Relaxed point defects in InVO4 (Cmcm)

Each is one defect in a periodic cell, named by the atoms that it adds and removes. Nearby atoms may have rearranged, and its site needn't be the most stable one. Unless it was free, the lattice is the bulk crystal's, which may come from another functional.

O in place of one V atom (In12O49V11, charge +1, atomic moments summing to 1.6 μB), loosely relaxed in r2SCAN:
72
Lattice="8.6173 -4.2617 0 0 8.5233 6.6446 0 -8.5233 6.6446" pbc="T T T"
O 7.203 -4.505 1.661
V 2.849 -1.215 1.663
O 1.34 -0.245 1.664
O 4.269 -0.178 1.66
O 8.576 -2.192 2.785
O 5.712 -6.414 3.039
O 2.864 -2.158 3.041
In 8.587 -4.506 3.314
In 2.827 -4.277 3.32
In 5.662 0.051 3.331
O 5.814 -2.085 3.522
O 8.61 -6.571 3.569
O 2.83 2.194 3.563
O 7.247 -4.051 4.921
O 4.302 -4.042 4.908
V 5.777 -3.051 4.893
O 1.35 0.219 4.904
O 7.114 0.161 4.946
V 8.613 1.106 4.945
V 2.828 1.212 4.926
O 1.493 4.421 4.938
O 7.115 -8.362 5.018
O 4.301 -8.304 4.994
V 8.614 -7.419 5.019
V 2.829 -7.311 5.04
O 1.493 -4.105 5.026
O 4.301 0.219 4.97
O 0.004 -2.092 6.306
O 5.747 -2.115 6.274
O 2.822 2.137 6.312
O 5.812 -10.605 6.446
O 2.83 -6.329 6.404
O 8.608 1.955 6.394
In 5.663 -8.468 6.634
In 2.993 -4.191 6.608
In 0.014 0.016 6.631
In 5.735 -0.006 6.63
In 2.825 4.246 6.648
In 8.59 4.02 6.654
O 5.721 -6.343 6.916
O 2.892 -2.081 6.925
O 8.598 -2.138 6.928
O 5.711 2.108 6.929
O 2.86 6.365 6.93
O 8.583 -10.714 7.189
O 8.574 -10.077 8.31
O 7.031 -8.361 8.305
V 5.779 -5.408 8.304
O 4.347 -4.375 8.305
O 7.264 -4.446 8.306
O 1.631 -4.232 8.307
V 8.591 -1.192 8.306
V 2.878 -1.136 8.305
O 1.398 -0.161 8.307
O 4.36 -0.164 8.305
O 7.111 -0.217 8.306
V 5.692 3.051 8.306
O 4.229 4.043 8.306
O 1.453 4.056 8.307
O 5.72 -6.347 9.688
O 2.895 -2.084 9.684
O 8.598 -2.139 9.684
In 2.997 -4.192 10.004
In 0.012 0.016 9.981
In 5.735 -0.005 9.98
O 0.003 -2.092 10.303
O 5.747 -2.113 10.339
O 2.821 2.137 10.298
O 4.302 -4.039 11.707
O 7.249 -4.046 11.693
V 5.777 -3.048 11.72
O 1.351 0.22 11.707

O in place of one V atom (In12O49V11, charge -1), loosely relaxed in r2SCAN:
72
Lattice="8.6173 -4.2617 0 0 8.5233 6.6446 0 -8.5233 6.6446" pbc="T T T"
O 7.181 -4.489 1.662
V 2.841 -1.235 1.661
O 1.342 -0.262 1.663
O 4.227 -0.192 1.66
O 8.591 -2.164 2.826
O 5.724 -6.416 3.041
O 2.862 -2.185 3.042
In 8.59 -4.35 3.304
In 2.86 -4.287 3.339
In 5.766 0.024 3.28
O 8.599 -6.451 3.575
O 5.716 -2.131 3.618
O 2.852 2.146 3.599
O 7.23 -4.049 4.95
O 1.364 0.211 4.935
O 4.349 0.198 4.948
V 2.867 1.178 4.947
O 4.35 -8.328 5.017
O 7.135 -8.344 4.973
V 8.611 -7.367 4.98
V 2.868 -7.348 5.018
O 1.468 -4.084 4.978
O 4.25 -4.067 5.005
V 5.727 -3.083 4.982
O 7.134 0.184 4.991
V 8.611 1.159 4.986
O 1.468 4.443 4.986
O 5.712 -10.656 6.346
O 0.006 -2.092 6.304
O 2.869 2.126 6.331
O 2.856 -6.381 6.367
O 5.759 -2.12 6.351
O 8.599 2.074 6.392
In 0.006 0.005 6.64
In 5.733 -0.01 6.629
In 2.86 4.237 6.627
In 5.767 -8.502 6.686
In 2.847 -4.227 6.693
In 8.591 4.172 6.664
O 5.69 -6.347 6.912
O 8.615 -2.138 6.93
O 2.934 -2.049 6.918
O 5.725 2.108 6.926
O 2.858 6.339 6.923
O 8.591 -10.692 7.151
O 8.598 -9.997 8.309
O 6.988 -8.55 8.306
V 5.763 -5.422 8.307
O 7.272 -4.456 8.306
O 4.376 -4.362 8.306
O 1.614 -4.261 8.304
V 8.609 -1.187 8.306
V 2.894 -1.129 8.307
O 1.404 -0.154 8.307
O 7.138 -0.199 8.306
O 4.371 -0.133 8.306
V 5.707 3.048 8.306
O 1.473 4.047 8.306
O 4.242 4.038 8.307
O 5.688 -6.344 9.703
O 8.614 -2.138 9.682
O 2.935 -2.047 9.699
In 2.847 -4.223 9.917
In 0.005 0.007 9.972
In 5.734 -0.011 9.981
O 0.006 -2.09 10.306
O 5.759 -2.122 10.258
O 2.867 2.124 10.279
O 4.249 -4.069 11.605
V 5.727 -3.085 11.627
O 7.231 -4.05 11.662
O 1.364 0.212 11.677

O in place of one V atom (In12O49V11, charge -3), loosely relaxed in r2SCAN:
72
Lattice="8.6173 -4.2617 0 0 8.5233 6.6446 0 -8.5233 6.6446" pbc="T T T"
O 7.16 -4.561 1.659
V 2.879 -1.254 1.659
O 1.405 -0.29 1.659
O 4.283 -0.234 1.659
O 8.581 -2.132 2.843
O 5.698 -6.492 3.031
O 2.888 -2.211 3.044
In 5.9 0.007 3.246
In 2.86 -4.302 3.325
In 8.616 -4.175 3.28
O 8.601 -6.328 3.567
O 5.726 -2.134 3.663
O 2.795 2.264 3.653
O 7.105 -8.331 4.867
V 8.565 -7.333 4.903
O 1.43 -4.054 4.92
O 4.361 0.238 4.862
V 2.879 1.211 4.946
V 2.879 -7.311 5.021
O 4.25 -4.099 4.985
O 7.222 -4.092 4.974
V 5.734 -3.123 4.995
O 1.402 0.224 4.977
O 1.429 4.468 5.045
O 4.361 -8.283 5.103
O 7.104 0.194 5.099
V 8.565 1.191 5.061
O 5.724 -10.659 6.301
O 8.557 -6.386 6.277
O 2.794 -6.259 6.314
O 5.788 -2.196 6.388
O 2.898 2.106 6.369
O 8.602 2.194 6.399
In 5.577 -0.095 6.648
In 0.002 -0.041 6.639
In 2.859 4.22 6.641
In 5.902 -8.519 6.72
In 0 -8.438 6.682
In 2.791 -4.114 6.65
O 3.066 -1.942 6.686
O 5.661 -6.338 6.915
O 5.697 2.033 6.932
O 0.007 2.08 6.937
O 2.888 6.311 6.919
O 8.573 -10.657 7.117
O 7.109 -8.504 8.306
O 0.751 -6.178 8.299
V 5.711 -5.418 8.306
O 4.257 -4.431 8.305
O 7.23 -4.449 8.305
O 1.847 -3.302 8.306
V 2.747 -1.444 8.304
V 8.576 -1.218 8.305
O 1.362 -0.32 8.304
O 4.272 -0.314 8.305
O 7.09 -0.273 8.305
V 5.707 2.988 8.304
O 1.436 4.038 8.306
O 4.238 4.001 8.306
O 5.661 -6.336 9.697
O 0.008 2.079 9.673
O 3.068 -1.944 9.923
In 2.792 -4.115 9.96
In 5.577 -0.096 9.963
In 0.004 -0.041 9.97
O 5.788 -2.198 10.221
O 2.898 2.107 10.242
O 8.556 -6.386 10.332
O 4.25 -4.102 11.625
O 7.222 -4.092 11.632
V 5.734 -3.124 11.613
O 1.404 0.223 11.631

O in place of one V atom (In12O49V11, charge -2, atomic moments summing to 0.9 μB), loosely relaxed in r2SCAN:
72
Lattice="8.6173 -4.2617 0 0 8.5233 6.6446 0 -8.5233 6.6446" pbc="T T T"
O 7.165 -4.54 1.66
V 2.846 -1.238 1.659
O 1.352 -0.255 1.661
O 4.225 -0.197 1.659
O 8.599 -2.162 2.813
O 5.689 -6.48 3.028
O 2.864 -2.196 3.038
In 5.848 0.02 3.249
In 2.841 -4.296 3.323
In 8.587 -4.308 3.291
O 8.591 -6.423 3.542
O 5.734 -2.134 3.623
O 2.808 2.278 3.596
O 7.101 -8.354 4.903
V 8.568 -7.369 4.923
O 1.442 -4.069 4.95
O 7.245 -4.082 4.94
O 1.378 0.241 4.909
O 4.34 0.248 4.861
V 2.865 1.23 4.897
O 4.267 -4.093 4.953
V 5.747 -3.114 4.96
V 8.567 1.156 5.042
O 1.439 4.453 5.013
O 4.341 -8.274 5.103
V 2.865 -7.292 5.07
O 7.099 0.174 5.062
O 5.732 -10.662 6.338
O 8.569 -6.371 6.261
O 5.792 -2.185 6.348
O 2.869 2.115 6.322
O 2.808 -6.246 6.372
O 8.592 2.103 6.423
In 2.866 -4.081 6.643
In 5.579 -0.09 6.641
In 0.025 -0.025 6.629
In 2.839 4.225 6.64
In 5.848 -8.507 6.717
O 3.077 -1.913 6.681
In 8.586 4.216 6.674
O 5.705 -6.337 6.914
O 5.688 2.045 6.933
O 0.007 2.086 6.934
O 2.862 6.327 6.925
O 8.592 -10.687 7.161
O 7.06 -8.616 8.305
O 0.649 -6.101 8.307
V 5.76 -5.412 8.305
O 4.33 -4.401 8.304
O 7.27 -4.444 8.305
O 1.886 -3.33 8.303
V 2.766 -1.421 8.304
V 8.572 -1.215 8.306
O 1.377 -0.307 8.304
O 4.287 -0.294 8.305
O 7.087 -0.271 8.306
V 5.693 2.996 8.304
O 1.435 4.038 8.306
O 4.226 4.001 8.304
O 5.706 -6.334 9.697
O 0.008 2.085 9.678
O 3.078 -1.914 9.927
In 2.864 -4.082 9.964
In 5.579 -0.092 9.97
In 0.026 -0.025 9.98
O 8.571 -6.372 10.346
O 5.792 -2.189 10.259
O 2.869 2.116 10.289
V 5.747 -3.118 11.646
O 4.265 -4.096 11.653
O 7.244 -4.086 11.667
O 1.378 0.242 11.7

O in place of one In atom (In11O49V12, charge +1, atomic moments summing to 1.7 μB), loosely relaxed in r2SCAN:
72
Lattice="8.6173 -4.2617 0 0 8.5233 6.6446 0 -8.5233 6.6446" pbc="T T T"
O 7.454 -4.66 1.385
O 4.433 -0.238 1.633
V 2.928 -1.189 1.678
O 1.583 -0.141 1.824
O 5.769 -6.387 2.945
O 8.589 -2.2 2.921
O 2.963 -2.176 3.036
In 2.868 -4.255 3.334
In 5.755 -0.013 3.302
In 0.196 0.029 3.352
O 0.011 -2.066 3.586
O 5.788 -2.113 3.625
O 2.851 2.19 3.675
O 7.147 -8.281 4.944
V 2.832 -7.341 4.945
O 7.277 -4.069 4.914
O 4.362 -8.26 4.995
O 4.301 -4.099 4.978
O 1.487 -4.003 4.979
V 5.783 -3.117 4.96
V 0.003 -3.034 4.959
O 4.389 0.203 4.989
O 7.181 0.26 5.032
V 2.92 1.222 5.035
O 1.373 4.548 5.035
O 1.459 0.225 5.07
V 8.58 1.271 5.084
O 5.91 -10.648 6.349
O 8.606 -6.359 6.34
O 2.614 -6.362 6.37
O 5.786 -2.196 6.361
O 2.904 2.185 6.4
In 5.772 -8.531 6.612
In 2.883 -4.251 6.635
O 0.106 -6.25 6.738
In 8.6 -4.253 6.661
In 5.68 -0.125 6.672
O 8.453 2.252 6.748
In 2.885 4.305 6.665
O 5.728 -6.405 6.928
O 5.665 2.045 6.874
O 8.295 3.595 6.912
O 2.77 6.399 6.916
O 2.869 -2.141 6.964
O 0.002 2.127 6.952
V 0.041 -5.431 8.241
V 5.721 3.023 8.198
O 7.198 -8.715 8.293
V 5.746 -5.462 8.306
O 4.263 -4.478 8.304
O 7.218 -4.468 8.307
O 1.485 -4.442 8.346
V 2.831 -1.181 8.334
V 8.616 -1.146 8.299
O 1.36 -0.198 8.323
O 4.318 -0.193 8.333
O 7.128 -0.164 8.273
O 1.487 4.094 8.294
O 4.345 4.087 8.277
O 5.757 -6.44 9.667
O 2.813 -2.146 9.697
O 8.604 -2.051 9.698
In 2.901 -4.239 9.976
In 8.583 -4.154 9.993
In 5.734 0 9.973
O 5.703 -2.092 10.224
O 2.904 2.177 10.237
O 8.573 -6.363 10.371
O 7.048 -4.156 11.42
O 1.524 0.127 11.401
V 5.742 -3.068 11.588
O 4.203 -4.006 11.652

O in place of one In atom (In11O49V12, charge +3, atomic moments summing to 1.7 μB), loosely relaxed in r2SCAN:
72
Lattice="8.6173 -4.2617 0 0 8.5233 6.6446 0 -8.5233 6.6446" pbc="T T T"
O 7.439 -4.665 1.397
O 4.452 -0.257 1.635
V 2.927 -1.198 1.71
O 1.602 -0.112 1.822
O 0.042 2.071 2.826
O 5.758 -6.412 3.015
O 2.95 -2.159 3.087
In 2.853 -4.242 3.346
In 0.218 -0.054 3.349
In 5.737 -0.001 3.321
O 0.039 -2.153 3.59
O 5.825 -2.107 3.583
O 2.848 2.223 3.662
V 2.776 -7.518 4.93
O 7.303 -4.065 4.852
V 5.806 -3.114 4.915
O 4.302 -8.336 5.002
O 7.161 -8.328 4.987
O 4.305 -4.109 4.964
V 0.013 -3.07 4.991
O 1.457 0.24 5.047
O 4.388 0.234 4.991
O 7.17 0.246 5.015
V 2.915 1.246 5.022
O 1.374 4.562 5.037
O 1.516 -4.06 5.077
V 8.566 1.257 5.074
O 8.605 -6.356 6.336
O 5.78 -2.199 6.316
O 6.008 -10.679 6.389
O 2.892 2.19 6.396
O 2.104 -6.416 6.472
In 5.76 -8.592 6.615
O 0.797 -6.487 6.64
In 8.616 -4.23 6.623
In 2.971 -3.945 6.631
In 5.656 -0.122 6.683
In 2.878 4.301 6.696
O 5.631 -6.463 6.85
O 8.367 2.213 6.799
O 8.615 -2.126 6.943
O 2.877 -1.902 6.879
O 5.654 2.039 6.938
O 8.236 3.52 6.921
O 2.746 6.392 6.955
O 7.277 -8.759 8.235
V 5.695 -5.494 8.213
V 0.101 -5.42 8.205
O 4.196 -4.496 8.248
O 7.158 -4.502 8.196
O 1.463 -4.399 8.332
V 8.61 -1.174 8.311
V 2.818 -1.079 8.346
O 7.124 -0.189 8.264
O 1.322 -0.144 8.341
V 5.704 3.007 8.269
O 1.486 4.064 8.34
O 4.315 4.057 8.34
O 4.312 -0.124 8.391
O 5.759 -6.449 9.583
O 2.8 -2.155 9.621
O 8.57 -2.1 9.702
In 8.466 -4.212 9.917
In 2.936 -4.215 10.013
In 5.793 -0.024 9.97
O 8.554 -6.396 10.346
O 5.689 -2.101 10.268
O 2.83 2.153 10.393
O 1.522 -0.033 11.295
O 7.055 -4.194 11.431
V 5.766 -3.085 11.626
O 4.211 -3.988 11.696

O in place of one In atom (In11O49V12, charge -1), loosely relaxed in r2SCAN:
72
Lattice="8.6173 -4.2617 0 0 8.5233 6.6446 0 -8.5233 6.6446" pbc="T T T"
V 2.864 -1.106 1.6
O 4.369 -0.206 1.639
O 1.352 0.043 1.754
O 7.035 -4.331 1.888
O 5.725 -6.422 3.029
O 2.809 -2.056 2.961
O 0.024 2.172 3.194
In 2.851 -4.223 3.291
In 5.77 -0.01 3.33
In 8.436 -4.297 3.391
O 0.013 -2.131 3.567
O 5.729 -2.11 3.614
O 2.871 2.122 3.582
O 4.411 -8.294 4.948
V 2.916 -7.31 4.88
O 1.336 0.191 4.94
O 7.182 -8.343 4.952
O 1.471 -4.058 4.971
O 4.225 -4.008 4.975
V 0.003 -3.07 4.958
V 5.696 -3.032 5.014
O 4.308 0.181 4.956
O 7.106 0.174 4.982
V 2.836 1.165 4.953
O 1.495 4.409 4.975
V 0.005 5.429 4.996
O 7.149 -4.055 5.086
O 2.831 -6.383 6.31
O 8.596 -6.366 6.321
O 2.85 2.113 6.325
O 5.857 -10.634 6.358
O 5.683 -2.054 6.36
O 0.045 6.297 6.352
In 5.754 -8.561 6.584
In 2.866 -4.316 6.641
In 5.74 0.1 6.631
In 2.858 4.254 6.623
In 8.615 -4.252 6.679
O 2.82 -2.2 6.923
O 8.614 -2.137 6.902
O 5.775 2.187 6.931
O 2.852 6.449 6.911
O 5.775 -6.461 6.951
O 0.657 -8.148 7.135
O 0.256 -6.808 7.129
O 7.182 -8.865 8.271
V 5.751 -5.478 8.306
O 1.441 -4.543 8.327
O 4.257 -4.505 8.3
O 7.208 -4.484 8.311
V 2.854 -1.212 8.278
V 8.607 -1.185 8.283
O 1.385 -0.225 8.289
O 4.319 -0.208 8.256
O 7.13 -0.204 8.288
V 5.714 3.124 8.337
O 1.451 4.094 8.285
O 4.206 4.109 8.29
V 0.019 -5.571 8.397
O 2.873 -2.173 9.642
O 8.616 -2.162 9.63
O 5.746 -6.444 9.67
In 5.732 -0.007 9.925
In 2.892 -4.267 9.993
In 0.001 -0.044 10.047
O 0.003 -2.142 10.236
O 5.719 -2.09 10.227
O 2.923 2.218 10.175
O 1.605 0.167 11.366
O 7.111 -4.081 11.476
O 4.249 -4.045 11.641
V 5.765 -3.071 11.598

O in place of one In atom (In11O49V12, charge -3), loosely relaxed in r2SCAN:
72
Lattice="8.6173 -4.2617 0 0 8.5233 6.6446 0 -8.5233 6.6446" pbc="T T T"
O 4.397 -0.251 1.63
V 2.859 -1.177 1.668
O 6.963 -4.26 1.855
O 1.646 -0.019 1.876
O 5.752 -6.422 3.005
O 2.878 -2.177 3.03
O 8.615 -2.084 3.004
In 8.605 -4.18 3.147
In 2.889 -4.255 3.291
In 5.73 0.002 3.278
O 5.718 -2.106 3.607
O 2.897 2.169 3.579
O 8.614 -6.261 3.698
O 7.165 -8.285 4.949
O 1.486 -4.015 4.948
O 7.097 0.132 4.924
O 4.32 0.205 4.95
V 2.852 1.207 4.945
O 1.489 4.38 4.933
O 4.397 -8.287 4.974
V 2.89 -7.314 4.958
O 4.285 -4.053 4.985
O 7.225 -4.023 4.974
V 5.752 -3.052 4.98
V 0.01 -3.03 4.994
O 1.374 0.242 4.958
V 8.61 1.091 4.99
O 5.787 -10.63 6.314
O 5.733 -2.076 6.341
O 2.872 2.163 6.315
O 2.852 -6.353 6.353
O 0.011 -2.123 6.408
O 8.601 1.726 6.542
In 5.764 -8.545 6.622
In 2.868 -4.27 6.624
In 8.616 -4.263 6.612
In 5.736 0.068 6.609
In 2.875 4.312 6.611
O 5.752 -6.394 6.918
O 0.007 -6.185 6.887
O 8.61 -2.156 6.907
O 2.879 -2.129 6.898
O 5.815 2.158 6.866
O 2.779 6.408 6.893
O 8.587 2.205 7.777
O 7.134 -8.617 8.286
V 0.009 -5.358 8.265
V 5.767 -5.437 8.288
O 7.247 -4.472 8.294
O 1.524 -4.369 8.291
O 4.308 -4.425 8.277
V 2.864 -1.163 8.266
V 8.606 -1.202 8.283
O 1.387 -0.194 8.281
O 4.323 -0.155 8.256
O 7.116 -0.241 8.277
V 5.755 3.1 8.289
O 1.462 4.026 8.279
O 4.213 4.02 8.259
O 2.885 -2.115 9.637
O 5.725 -6.396 9.657
O 0.001 2.112 9.656
In 2.885 -4.24 9.934
In 5.733 0.026 9.942
In 0.019 0.003 10.055
O 5.716 -2.058 10.192
O 2.901 2.194 10.233
O 0.01 -2.085 10.346
O 7.075 -4.085 11.433
O 1.552 0.18 11.469
O 4.233 -4.023 11.585
V 5.742 -3.051 11.559

O in place of one In atom (In11O49V12, charge -5), loosely relaxed in r2SCAN:
72
Lattice="8.6173 -4.2617 0 0 8.5233 6.6446 0 -8.5233 6.6446" pbc="T T T"
O 1.223 -0.635 1.275
O 4.35 -0.313 1.488
V 2.754 -1.278 1.635
O 7.078 -4.397 1.951
O 0.073 2.102 2.873
O 2.774 -2.325 3.001
O 5.688 -6.446 3.101
In 0.283 0.001 3.095
In 5.567 -0.055 3.229
O 2.542 0.147 3.205
In 2.862 -4.333 3.273
O 8.591 -6.363 3.626
O 5.677 -2.16 3.556
O 3.089 2.497 3.707
V 2.822 1.128 4.662
O 7.085 0.108 4.838
O 7.111 -8.304 4.936
V 8.568 1.119 4.897
O 1.459 4.427 4.933
O 4.328 -8.344 4.973
V 2.831 -7.361 4.985
V 8.587 -7.327 4.973
O 1.434 -4.068 4.957
O 4.207 -4.079 4.994
O 7.076 -4.082 4.988
V 5.683 -3.069 4.963
O 4.4 0.256 4.974
O 1.118 0.387 5.05
O 5.912 -10.637 6.284
O 5.695 -2.062 6.316
O 8.495 1.934 6.275
O 2.759 1.975 6.256
O 2.814 -6.372 6.362
O 8.571 -6.385 6.36
In 5.74 -8.563 6.612
In 2.816 -4.273 6.622
In 8.52 -4.223 6.611
In 5.773 0.091 6.559
In 2.858 4.038 6.569
O 0.035 -6.061 6.794
O 5.702 -6.39 6.871
O 2.821 -2.112 6.9
O 8.44 -2.1 6.933
O 5.868 2.146 6.965
O 2.954 6.132 6.998
V 0.001 -5.332 8.231
O 4.275 -4.385 8.247
V 2.833 -1.076 8.214
O 4.312 -0.116 8.203
O 7.094 -8.648 8.305
V 5.709 -5.439 8.25
O 7.194 -4.477 8.281
O 1.487 -4.295 8.292
V 8.535 -1.195 8.321
O 7.092 -0.163 8.315
O 1.339 -0.146 8.273
O 4.225 3.941 8.279
O 1.421 3.965 8.276
V 5.778 3.078 8.377
O 5.703 -6.43 9.583
O 2.897 -1.967 9.634
O 8.554 -2.188 9.672
In 2.855 -4.048 9.938
In 5.661 0.009 9.936
In 8.604 -4.312 10.044
O 0.023 -2.133 10.161
O 5.698 -2.069 10.15
O 2.834 2.122 10.237
O 7.03 -4.157 11.392
V 5.755 -3.053 11.541
O 1.483 0.155 11.51
O 4.231 -3.931 11.607

O in place of one In atom (In11O49V12, charge +2, atomic moments summing to 0.9 μB), loosely relaxed in r2SCAN:
72
Lattice="8.6173 -4.2617 0 0 8.5233 6.6446 0 -8.5233 6.6446" pbc="T T T"
O 7.448 -4.66 1.393
O 4.457 -0.259 1.636
V 2.941 -1.208 1.693
O 1.597 -0.152 1.801
O 0.073 2.048 2.849
O 5.752 -6.396 2.973
O 2.957 -2.167 3.071
In 2.857 -4.247 3.337
In 0.217 -0.023 3.343
In 5.794 -0.045 3.288
O 0.006 -2.116 3.565
O 5.806 -2.145 3.59
O 2.858 2.202 3.668
O 7.131 -8.308 4.949
O 7.294 -4.075 4.88
V 5.791 -3.138 4.934
O 4.282 -8.233 5.037
V 2.737 -7.394 4.991
V 8.608 -7.314 4.956
O 4.295 -4.13 4.982
O 1.496 -4.002 5.009
O 4.404 0.208 4.968
O 7.183 0.233 5.018
V 2.928 1.217 5.019
O 1.378 4.552 5.041
O 1.467 0.214 5.051
V 8.572 1.256 5.079
O 8.589 -6.357 6.318
O 5.783 -2.206 6.323
O 5.912 -10.675 6.373
O 2.901 2.162 6.395
O 2.198 -6.341 6.5
In 5.769 -8.569 6.609
O 0.757 -6.285 6.647
In 8.611 -4.246 6.637
In 2.906 -4.114 6.639
In 5.665 -0.131 6.668
In 2.868 4.275 6.684
O 8.413 2.227 6.753
O 5.668 -6.438 6.885
O 8.612 -2.137 6.948
O 2.865 -2.043 6.942
O 5.656 2.037 6.901
O 8.28 3.567 6.913
O 2.776 6.371 6.943
O 7.277 -8.828 8.196
V 0.156 -5.462 8.186
O 7.173 -4.489 8.243
V 5.711 3.016 8.224
V 5.711 -5.491 8.26
O 4.218 -4.503 8.283
V 8.599 -1.168 8.307
O 1.328 -0.183 8.339
O 7.109 -0.189 8.273
O 1.476 4.068 8.322
O 4.318 4.06 8.308
O 1.472 -4.371 8.381
V 2.816 -1.136 8.352
O 4.304 -0.159 8.355
O 5.785 -6.476 9.612
O 2.813 -2.138 9.686
O 8.571 -2.089 9.698
In 8.501 -4.195 9.947
In 2.923 -4.222 10.01
In 5.724 -0.002 9.977
O 5.67 -2.086 10.26
O 2.809 2.167 10.343
O 8.562 -6.383 10.362
O 7.052 -4.167 11.438
O 1.503 0.053 11.362
V 5.738 -3.079 11.612
O 4.206 -4.021 11.683

O in place of one In atom (In11O49V12, charge +4, atomic moments summing to 0.9 μB), loosely relaxed in r2SCAN:
72
Lattice="8.6173 -4.2617 0 0 8.5233 6.6446 0 -8.5233 6.6446" pbc="T T T"
O 7.437 -4.63 1.371
O 4.445 -0.25 1.607
V 2.932 -1.209 1.683
O 1.563 -0.153 1.773
O 0.081 2.065 2.814
O 5.772 -6.389 2.999
O 2.961 -2.148 3.067
In 0.206 -0.067 3.338
In 5.732 -0.011 3.314
In 2.862 -4.24 3.352
O 0.038 -2.169 3.587
O 5.834 -2.114 3.567
O 2.859 2.227 3.664
V 2.783 -7.513 4.943
O 7.31 -4.068 4.853
V 5.814 -3.113 4.906
O 4.316 -8.335 5.004
O 7.158 -8.348 4.993
O 4.312 -4.108 4.956
V 0.02 -3.075 4.993
O 1.459 0.221 5.021
O 4.393 0.222 4.98
O 7.175 0.25 5.015
V 2.917 1.227 5.01
O 1.373 4.558 5.038
O 1.528 -4.047 5.08
V 8.564 1.262 5.073
O 8.601 -6.358 6.334
O 5.791 -2.197 6.304
O 5.923 -10.678 6.387
O 2.886 2.152 6.398
O 2.113 -6.413 6.495
In 5.773 -8.507 6.621
O 0.799 -6.473 6.629
In 2.994 -3.939 6.63
In 0.006 0.029 6.618
In 5.66 -0.122 6.68
In 2.816 4.241 6.714
O 8.38 2.242 6.773
O 5.641 -6.399 6.858
O 2.895 -1.9 6.882
O 5.652 2.043 6.919
O 8.278 3.56 6.929
O 2.754 6.352 6.948
O 0.004 2.125 6.967
O 7.261 -8.781 8.226
V 5.697 -5.461 8.243
V 0.111 -5.409 8.208
O 7.176 -4.488 8.244
V 5.7 3.016 8.246
O 4.198 -4.471 8.273
O 1.45 -4.364 8.324
V 8.599 -1.195 8.34
V 2.842 -1.081 8.347
O 7.123 -0.202 8.276
O 1.352 -0.135 8.318
O 4.3 4.054 8.319
O 4.336 -0.13 8.398
O 1.472 4.047 8.376
O 5.754 -6.444 9.594
O 2.813 -2.147 9.634
O 8.539 -2.121 9.737
In 8.542 -4.224 9.897
In 2.886 -4.213 9.999
In 5.8 0.002 9.969
O 8.547 -6.384 10.347
O 5.666 -2.121 10.285
O 2.82 2.138 10.393
O 1.522 -0.034 11.329
O 7.045 -4.232 11.478
V 5.683 -3.082 11.635
O 4.191 -4.01 11.699

O in place of one In atom (In11O49V12, charge -2, atomic moments summing to 0.9 μB), loosely relaxed in r2SCAN:
72
Lattice="8.6173 -4.2617 0 0 8.5233 6.6446 0 -8.5233 6.6446" pbc="T T T"
V 2.893 -1.199 1.728
O 4.413 -0.227 1.684
O 7.09 -4.412 1.83
O 1.563 -0.16 1.89
O 5.728 -6.449 3.034
O 8.598 -2.126 3.023
O 2.929 -2.194 3.092
In 2.896 -4.284 3.302
In 8.609 -4.291 3.261
In 5.751 -0.037 3.335
O 5.771 -2.152 3.61
O 0.009 -2.138 3.615
O 2.878 2.116 3.595
O 4.372 -8.323 4.984
O 7.151 -8.315 4.98
V 2.868 -7.346 4.964
O 1.489 -4.069 4.981
O 4.307 -4.099 4.982
O 7.243 -4.075 5.001
V 0.011 -3.083 4.984
V 5.77 -3.094 4.988
O 7.107 0.115 4.968
O 1.376 0.196 4.992
O 4.323 0.17 4.986
V 8.612 1.118 4.993
V 2.857 1.169 4.977
O 1.488 4.368 4.97
O 8.491 -10.222 6.324
O 5.733 -2.124 6.349
O 2.872 2.136 6.336
O 5.839 -10.65 6.364
O 2.8 -6.383 6.37
O 0.005 -2.131 6.363
O 0.006 6.212 6.366
In 5.715 -8.568 6.629
In 2.918 -4.306 6.619
In 5.76 0.023 6.639
In 2.853 4.289 6.642
In 0.006 -0.018 6.662
O 5.768 -6.442 6.949
O 2.844 -2.203 6.925
O 8.613 -2.167 6.923
O 5.797 2.106 6.924
O 2.831 6.379 6.975
O 0.167 -7.027 7.112
O 7.182 -8.786 8.289
V 0.014 -5.507 8.253
V 5.757 -5.478 8.317
O 1.457 -4.545 8.293
O 4.263 -4.497 8.313
O 7.222 -4.495 8.312
V 2.857 -1.227 8.291
V 8.609 -1.225 8.31
O 1.391 -0.242 8.31
O 4.326 -0.235 8.275
O 7.13 -0.244 8.317
V 5.753 3.069 8.314
O 1.457 4.03 8.317
O 4.238 4.028 8.281
O 5.757 -6.445 9.677
O 2.861 -2.196 9.65
O 8.616 -2.205 9.657
In 2.882 -4.296 9.995
In 5.723 -0.005 9.962
In 0 -0.072 10.075
O 0.002 -2.16 10.249
O 5.713 -2.09 10.23
O 2.89 2.161 10.241
O 7.073 -4.109 11.47
O 1.531 0.16 11.487
O 4.24 -4.05 11.634
V 5.744 -3.078 11.599
